Relaxed structures from a DFT study of Ta(CH3O)4 adsorbed on N-terminated ε-TaN(10-11)

They can include metastable forms and reference structures, such as a clean host or a free molecule. Learned potentials proposed many of the starting structures, and made any amorphous part.

A slab (C4H12N48O4Ta49), relaxed in rev-vdW-DF2 with the first 56 atoms held:
117
Lattice="10.7408 0 0 0 10.4199 0 0 0 27.5" pbc="T T F"
N 3.712 1.023 6
N 9.083 3.628 6
N 3.712 6.233 6
N 9.083 8.838 6
Ta 5.541 0 6.553
Ta 0.17 2.605 6.553
Ta 5.541 5.21 6.553
Ta 0.17 7.815 6.553
Ta 2.224 0 6.961
N 7.594 0.559 6.961
Ta 7.594 2.605 6.961
N 2.224 3.164 6.961
Ta 2.224 5.21 6.961
N 7.594 5.769 6.961
Ta 7.594 7.815 6.961
N 2.224 8.374 6.961
Ta 9.648 0 7.369
Ta 4.277 2.605 7.369
Ta 9.648 5.21 7.369
Ta 4.277 7.815 7.369
N 0.735 1.023 7.922
N 6.106 3.628 7.922
N 0.735 6.233 7.922
N 6.106 8.838 7.922
N 5.292 1.023 8.447
N 10.662 3.628 8.447
N 5.292 6.233 8.447
N 10.662 8.838 8.447
Ta 7.12 0 9
Ta 1.75 2.605 9
Ta 7.12 5.21 9
Ta 1.75 7.815 9
Ta 3.803 0 9.408
N 9.174 0.559 9.408
Ta 9.174 2.605 9.408
N 3.803 3.164 9.408
Ta 3.803 5.21 9.408
N 9.174 5.769 9.408
Ta 9.174 7.815 9.408
N 3.803 8.374 9.408
Ta 0.486 0 9.816
Ta 5.857 2.605 9.816
Ta 0.486 5.21 9.816
Ta 5.857 7.815 9.816
N 2.315 1.023 10.369
N 7.685 3.628 10.369
N 2.315 6.233 10.369
N 7.685 8.838 10.369
N 6.872 1.023 10.894
N 1.501 3.628 10.894
N 6.872 6.233 10.894
N 1.501 8.838 10.894
Ta 8.7 0 11.447
Ta 3.33 2.605 11.447
Ta 8.7 5.21 11.447
Ta 3.33 7.815 11.447
Ta 5.387 5.2 11.837
N 0.01 5.781 11.82
Ta 5.393 10.407 11.85
N 0.015 0.557 11.862
Ta 0.018 2.598 11.862
N 5.38 3.163 11.855
Ta 0.017 7.812 11.854
N 5.391 8.365 11.861
Ta 2.073 0.004 12.261
Ta 7.439 2.601 12.268
Ta 2.061 5.2 12.256
Ta 7.451 7.821 12.284
N 3.907 1.021 12.784
N 9.268 3.621 12.81
N 3.905 6.226 12.788
N 9.27 8.836 12.817
N 3.027 3.59 13.341
N 3.06 8.825 13.323
N 8.423 0.996 13.355
N 8.386 6.202 13.358
Ta 4.955 2.622 13.923
Ta 10.319 5.218 13.873
Ta 4.991 7.823 13.943
Ta 10.364 10.415 13.934
Ta 1.538 7.795 14.243
Ta 6.86 0 14.272
N 1.635 0.623 14.311
Ta 1.46 2.63 14.295
N 6.974 3.16 14.294
N 1.623 5.783 14.293
N 7.02 8.413 14.331
Ta 6.907 5.165 14.399
Ta 3.721 0.037 14.592
Ta 3.708 5.245 14.593
Ta 9.041 2.603 14.667
Ta 9.126 7.772 14.705
N 0.07 8.777 15.128
N 5.365 0.979 15.166
N 5.301 6.208 15.163
N 10.728 3.691 15.271
Ta 9.447 4.95 16.502
O 7.388 5.206 16.479
O 8.778 2.965 16.725
O 9.094 7.1 16.68
H 6.72 2.78 17.07
H 1.98 4.52 17.08
H 6.484 6.861 17.375
C 7.683 2.532 17.541
C 6.683 5.799 17.579
H 10.399 8.428 17.611
H 7.755 1.439 17.653
H 5.727 5.272 17.711
O 0.127 5.162 17.751
C 9.454 7.902 17.82
C 1.528 5.111 17.903
H 1.947 6.131 17.891
H 8.658 8.641 17.999
H 7.756 3.011 18.531
H 7.284 5.696 18.498
H 9.57 7.259 18.704
H 1.779 4.628 18.861

A slab (C4H12N48O4Ta49), relaxed in rev-vdW-DF2 with the first 56 atoms held:
117
Lattice="10.7408 0 0 0 10.4199 0 0 0 27.5" pbc="T T F"
N 3.712 1.023 6
N 9.083 3.628 6
N 3.712 6.233 6
N 9.083 8.838 6
Ta 5.541 0 6.553
Ta 0.17 2.605 6.553
Ta 5.541 5.21 6.553
Ta 0.17 7.815 6.553
Ta 2.224 0 6.961
N 7.594 0.559 6.961
Ta 7.594 2.605 6.961
N 2.224 3.164 6.961
Ta 2.224 5.21 6.961
N 7.594 5.769 6.961
Ta 7.594 7.815 6.961
N 2.224 8.374 6.961
Ta 9.648 0 7.369
Ta 4.277 2.605 7.369
Ta 9.648 5.21 7.369
Ta 4.277 7.815 7.369
N 0.735 1.023 7.922
N 6.106 3.628 7.922
N 0.735 6.233 7.922
N 6.106 8.838 7.922
N 5.292 1.023 8.447
N 10.662 3.628 8.447
N 5.292 6.233 8.447
N 10.662 8.838 8.447
Ta 7.12 0 9
Ta 1.75 2.605 9
Ta 7.12 5.21 9
Ta 1.75 7.815 9
Ta 3.803 0 9.408
N 9.174 0.559 9.408
Ta 9.174 2.605 9.408
N 3.803 3.164 9.408
Ta 3.803 5.21 9.408
N 9.174 5.769 9.408
Ta 9.174 7.815 9.408
N 3.803 8.374 9.408
Ta 0.486 0 9.816
Ta 5.857 2.605 9.816
Ta 0.486 5.21 9.816
Ta 5.857 7.815 9.816
N 2.315 1.023 10.369
N 7.685 3.628 10.369
N 2.315 6.233 10.369
N 7.685 8.838 10.369
N 6.872 1.023 10.894
N 1.501 3.628 10.894
N 6.872 6.233 10.894
N 1.501 8.838 10.894
Ta 8.7 0 11.447
Ta 3.33 2.605 11.447
Ta 8.7 5.21 11.447
Ta 3.33 7.815 11.447
N 5.379 8.354 11.842
Ta 5.383 10.401 11.848
N 0.012 0.567 11.856
Ta 0.022 2.603 11.856
N 5.384 3.143 11.867
Ta 5.399 5.181 11.851
N 0.017 5.769 11.853
Ta 0.024 7.811 11.856
Ta 7.433 2.607 12.271
Ta 2.075 5.208 12.268
Ta 7.436 7.804 12.259
Ta 2.065 10.417 12.281
N 3.896 1.011 12.808
N 9.272 3.629 12.798
N 3.917 6.215 12.787
N 9.272 8.843 12.785
N 3.032 3.6 13.334
N 8.428 6.227 13.327
N 3.059 8.795 13.339
N 8.398 1.005 13.391
Ta 10.259 0.009 13.88
Ta 4.972 2.583 13.94
Ta 10.338 5.24 13.928
Ta 4.99 7.791 13.913
Ta 6.828 10.361 14.215
N 1.582 0.592 14.305
N 6.997 3.19 14.328
Ta 6.898 5.207 14.279
N 1.657 5.807 14.322
Ta 1.525 7.81 14.296
N 7.011 8.352 14.331
Ta 1.56 2.659 14.396
Ta 9.07 2.709 14.623
Ta 3.734 5.227 14.6
Ta 9.107 7.853 14.585
Ta 3.73 10.334 14.677
N 5.415 0.945 15.145
N 10.737 3.659 15.152
N 5.389 6.162 15.166
N 0.022 8.859 15.29
O 9.841 0.957 15.879
Ta 1.186 10.312 16.29
O 1.546 1.906 16.553
H 7.908 1.038 16.706
O 3.22 10.267 16.702
C 8.903 0.597 16.918
H 8.787 9.921 16.97
H 0.126 3.101 17.511
H 3.877 1.641 17.555
C 1.135 2.691 17.669
C 3.835 0.566 17.785
H 1.833 3.539 17.782
H 4.857 0.179 17.903
H 9.273 0.98 17.883
H 10.409 7.74 17.935
O 0.757 9.492 17.958
H 1.16 2.079 18.586
H 3.255 0.389 18.703
C 0.134 8.441 18.652
H 0.876 7.892 19.253
H 10.098 8.839 19.326

A slab (C4H12N48O4Ta49), relaxed in rev-vdW-DF2 with the first 56 atoms held:
117
Lattice="10.7408 0 0 0 10.4199 0 0 0 27.5" pbc="T T F"
N 3.712 1.023 6
N 9.083 3.628 6
N 3.712 6.233 6
N 9.083 8.838 6
Ta 5.541 0 6.553
Ta 0.17 2.605 6.553
Ta 5.541 5.21 6.553
Ta 0.17 7.815 6.553
Ta 2.224 0 6.961
N 7.594 0.559 6.961
Ta 7.594 2.605 6.961
N 2.224 3.164 6.961
Ta 2.224 5.21 6.961
N 7.594 5.769 6.961
Ta 7.594 7.815 6.961
N 2.224 8.374 6.961
Ta 9.648 0 7.369
Ta 4.277 2.605 7.369
Ta 9.648 5.21 7.369
Ta 4.277 7.815 7.369
N 0.735 1.023 7.922
N 6.106 3.628 7.922
N 0.735 6.233 7.922
N 6.106 8.838 7.922
N 5.292 1.023 8.447
N 10.662 3.628 8.447
N 5.292 6.233 8.447
N 10.662 8.838 8.447
Ta 7.12 0 9
Ta 1.75 2.605 9
Ta 7.12 5.21 9
Ta 1.75 7.815 9
Ta 3.803 0 9.408
N 9.174 0.559 9.408
Ta 9.174 2.605 9.408
N 3.803 3.164 9.408
Ta 3.803 5.21 9.408
N 9.174 5.769 9.408
Ta 9.174 7.815 9.408
N 3.803 8.374 9.408
Ta 0.486 0 9.816
Ta 5.857 2.605 9.816
Ta 0.486 5.21 9.816
Ta 5.857 7.815 9.816
N 2.315 1.023 10.369
N 7.685 3.628 10.369
N 2.315 6.233 10.369
N 7.685 8.838 10.369
N 6.872 1.023 10.894
N 1.501 3.628 10.894
N 6.872 6.233 10.894
N 1.501 8.838 10.894
Ta 8.7 0 11.447
Ta 3.33 2.605 11.447
Ta 8.7 5.21 11.447
Ta 3.33 7.815 11.447
Ta 0.02 2.595 11.84
N 5.381 3.174 11.824
Ta 0.022 7.803 11.85
N 0.009 0.557 11.856
Ta 5.386 5.206 11.855
N 0.02 5.761 11.861
N 5.385 8.372 11.864
Ta 5.389 10.413 11.863
Ta 7.433 2.596 12.258
Ta 2.079 5.215 12.283
Ta 7.442 7.819 12.261
Ta 2.067 10.418 12.265
N 3.898 1.02 12.808
N 9.278 3.622 12.79
N 3.898 6.234 12.817
N 9.275 8.836 12.785
N 8.401 0.988 13.341
N 8.428 6.219 13.326
N 3.013 3.593 13.352
N 3.047 8.809 13.351
Ta 10.328 0.016 13.923
Ta 4.95 2.614 13.877
Ta 10.366 5.218 13.943
Ta 4.993 7.813 13.937
Ta 6.904 5.193 14.249
Ta 6.832 0.032 14.298
N 1.603 0.549 14.286
N 6.996 3.181 14.296
N 1.645 5.812 14.325
Ta 1.485 7.815 14.272
N 7.005 8.44 14.312
Ta 1.536 2.558 14.398
Ta 9.082 2.645 14.592
Ta 9.088 7.853 14.592
Ta 3.763 5.152 14.688
Ta 3.68 10.407 14.658
N 5.431 6.168 15.136
N 10.683 3.6 15.171
N 10.731 8.793 15.167
N 5.367 1.101 15.266
Ta 3.964 2.306 16.5
O 1.91 2.352 16.542
O 3.466 4.391 16.595
O 3.404 0.264 16.74
H 0.848 0.657 17.136
H 7.18 1.778 17.224
H 1.579 4.816 17.37
C 1.023 1.696 17.452
H 0.071 2.25 17.458
H 5.133 9.793 17.535
C 2.639 4.935 17.64
H 3.615 8.849 17.664
C 4.048 9.859 17.721
O 5.312 2.44 17.829
H 2.882 6.001 17.758
C 6.697 2.297 18.074
H 7.154 3.292 18.202
H 1.459 1.707 18.465
H 2.848 4.413 18.587
H 3.872 10.289 18.722
H 6.852 1.708 18.992

A slab (C4H12N48O4Ta49), relaxed in rev-vdW-DF2 with the first 56 atoms held:
117
Lattice="10.7408 0 0 0 10.4199 0 0 0 27.5" pbc="T T F"
N 3.712 1.023 6
N 9.083 3.628 6
N 3.712 6.233 6
N 9.083 8.838 6
Ta 5.541 0 6.553
Ta 0.17 2.605 6.553
Ta 5.541 5.21 6.553
Ta 0.17 7.815 6.553
Ta 2.224 0 6.961
N 7.594 0.559 6.961
Ta 7.594 2.605 6.961
N 2.224 3.164 6.961
Ta 2.224 5.21 6.961
N 7.594 5.769 6.961
Ta 7.594 7.815 6.961
N 2.224 8.374 6.961
Ta 9.648 0 7.369
Ta 4.277 2.605 7.369
Ta 9.648 5.21 7.369
Ta 4.277 7.815 7.369
N 0.735 1.023 7.922
N 6.106 3.628 7.922
N 0.735 6.233 7.922
N 6.106 8.838 7.922
N 5.292 1.023 8.447
N 10.662 3.628 8.447
N 5.292 6.233 8.447
N 10.662 8.838 8.447
Ta 7.12 0 9
Ta 1.75 2.605 9
Ta 7.12 5.21 9
Ta 1.75 7.815 9
Ta 3.803 0 9.408
N 9.174 0.559 9.408
Ta 9.174 2.605 9.408
N 3.803 3.164 9.408
Ta 3.803 5.21 9.408
N 9.174 5.769 9.408
Ta 9.174 7.815 9.408
N 3.803 8.374 9.408
Ta 0.486 0 9.816
Ta 5.857 2.605 9.816
Ta 0.486 5.21 9.816
Ta 5.857 7.815 9.816
N 2.315 1.023 10.369
N 7.685 3.628 10.369
N 2.315 6.233 10.369
N 7.685 8.838 10.369
N 6.872 1.023 10.894
N 1.501 3.628 10.894
N 6.872 6.233 10.894
N 1.501 8.838 10.894
Ta 8.7 0 11.447
Ta 3.33 2.605 11.447
Ta 8.7 5.21 11.447
Ta 3.33 7.815 11.447
N 0.003 0.55 11.85
N 5.392 3.19 11.802
Ta 0.016 2.593 11.863
Ta 5.384 5.221 11.857
N 0.023 5.752 11.869
Ta 0.025 7.791 11.852
N 5.383 8.364 11.85
Ta 5.397 10.404 11.857
Ta 7.439 2.61 12.279
Ta 2.081 5.215 12.29
Ta 7.442 7.813 12.262
Ta 2.057 10.404 12.265
N 3.88 1.006 12.77
N 9.267 3.627 12.814
N 3.889 6.234 12.816
N 9.279 8.832 12.787
N 8.423 6.217 13.32
N 8.41 0.984 13.378
N 3.049 3.599 13.373
N 3.046 8.822 13.353
Ta 4.933 2.609 13.793
Ta 10.348 0 13.924
Ta 10.365 5.204 13.947
Ta 4.969 7.833 13.922
N 1.632 0.553 14.333
Ta 1.473 2.562 14.259
N 6.963 3.202 14.304
Ta 6.924 5.271 14.343
N 1.656 5.788 14.345
Ta 1.502 7.801 14.281
N 7.012 8.395 14.313
Ta 6.859 10.387 14.282
Ta 3.729 0.069 14.586
Ta 9.109 7.832 14.586
Ta 9.084 2.586 14.699
Ta 3.79 5.173 14.695
N 5.387 6.276 15.141
N 0.003 3.547 15.182
N 0.015 8.788 15.166
N 5.402 1.076 15.268
Ta 5.904 2.928 16.271
O 7.954 1.989 16.369
O 7.006 4.589 16.511
O 4.152 4.168 16.59
H 9.42 0.885 17.345
H 8.374 5.758 17.514
H 6.679 6.362 17.533
C 8.475 1.4 17.572
C 7.312 5.462 17.592
H 4.369 0.337 17.793
C 3.85 4.803 17.848
H 4.237 5.835 17.847
H 7.744 0.679 17.969
O 5.443 2.103 17.958
H 2.757 4.826 17.982
H 3.404 1.78 18.25
H 8.65 2.185 18.325
C 4.379 1.276 18.38
H 7.139 4.947 18.551
H 4.309 4.237 18.672
H 4.508 1.019 19.443

A slab (C4H12N48O4Ta49), relaxed in rev-vdW-DF2 with the first 56 atoms held:
117
Lattice="10.7408 0 0 0 10.4199 0 0 0 27.5" pbc="T T F"
N 3.712 1.023 6
N 9.083 3.628 6
N 3.712 6.233 6
N 9.083 8.838 6
Ta 5.541 0 6.553
Ta 0.17 2.605 6.553
Ta 5.541 5.21 6.553
Ta 0.17 7.815 6.553
Ta 2.224 0 6.961
N 7.594 0.559 6.961
Ta 7.594 2.605 6.961
N 2.224 3.164 6.961
Ta 2.224 5.21 6.961
N 7.594 5.769 6.961
Ta 7.594 7.815 6.961
N 2.224 8.374 6.961
Ta 9.648 0 7.369
Ta 4.277 2.605 7.369
Ta 9.648 5.21 7.369
Ta 4.277 7.815 7.369
N 0.735 1.023 7.922
N 6.106 3.628 7.922
N 0.735 6.233 7.922
N 6.106 8.838 7.922
N 5.292 1.023 8.447
N 10.662 3.628 8.447
N 5.292 6.233 8.447
N 10.662 8.838 8.447
Ta 7.12 0 9
Ta 1.75 2.605 9
Ta 7.12 5.21 9
Ta 1.75 7.815 9
Ta 3.803 0 9.408
N 9.174 0.559 9.408
Ta 9.174 2.605 9.408
N 3.803 3.164 9.408
Ta 3.803 5.21 9.408
N 9.174 5.769 9.408
Ta 9.174 7.815 9.408
N 3.803 8.374 9.408
Ta 0.486 0 9.816
Ta 5.857 2.605 9.816
Ta 0.486 5.21 9.816
Ta 5.857 7.815 9.816
N 2.315 1.023 10.369
N 7.685 3.628 10.369
N 2.315 6.233 10.369
N 7.685 8.838 10.369
N 6.872 1.023 10.894
N 1.501 3.628 10.894
N 6.872 6.233 10.894
N 1.501 8.838 10.894
Ta 8.7 0 11.447
Ta 3.33 2.605 11.447
Ta 8.7 5.21 11.447
Ta 3.33 7.815 11.447
N 5.379 3.145 11.842
Ta 5.383 5.191 11.848
N 0.017 0.559 11.853
Ta 0.024 2.601 11.856
N 0.012 5.777 11.856
Ta 0.022 7.813 11.856
N 5.384 8.354 11.867
Ta 5.399 10.392 11.851
Ta 7.436 2.595 12.259
Ta 2.065 5.207 12.281
Ta 7.433 7.817 12.271
Ta 2.075 10.418 12.268
N 3.917 1.005 12.787
N 9.272 3.633 12.786
N 3.896 6.221 12.808
N 9.272 8.839 12.798
N 8.428 1.017 13.327
N 3.059 3.585 13.339
N 3.032 8.809 13.334
N 8.398 6.215 13.391
Ta 10.338 0.03 13.928
Ta 4.99 2.581 13.913
Ta 10.259 5.219 13.88
Ta 4.972 7.793 13.94
Ta 6.828 5.151 14.215
N 1.657 0.598 14.322
Ta 1.525 2.6 14.296
N 7.011 3.142 14.331
N 1.582 5.802 14.305
N 6.997 8.4 14.328
Ta 6.898 10.417 14.279
Ta 1.56 7.869 14.396
Ta 3.734 0.017 14.6
Ta 9.107 2.643 14.585
Ta 9.07 7.919 14.623
Ta 3.73 5.124 14.677
N 5.415 6.155 15.144
N 5.389 0.952 15.166
N 10.737 8.869 15.152
N 0.022 3.649 15.29
O 9.841 6.166 15.88
Ta 1.186 5.102 16.29
O 1.547 7.116 16.553
O 3.22 5.058 16.702
H 7.908 6.247 16.706
C 8.903 5.806 16.917
H 8.787 4.71 16.969
H 0.125 8.309 17.512
H 3.876 6.852 17.556
C 1.135 7.902 17.669
C 3.835 5.776 17.785
H 1.831 8.75 17.78
H 10.406 2.533 17.937
H 4.857 5.39 17.902
H 9.273 6.188 17.884
O 0.757 4.282 17.958
H 1.162 7.29 18.586
C 0.142 3.228 18.652
H 3.256 5.598 18.704
H 0.892 2.672 19.238
H 10.117 3.622 19.341
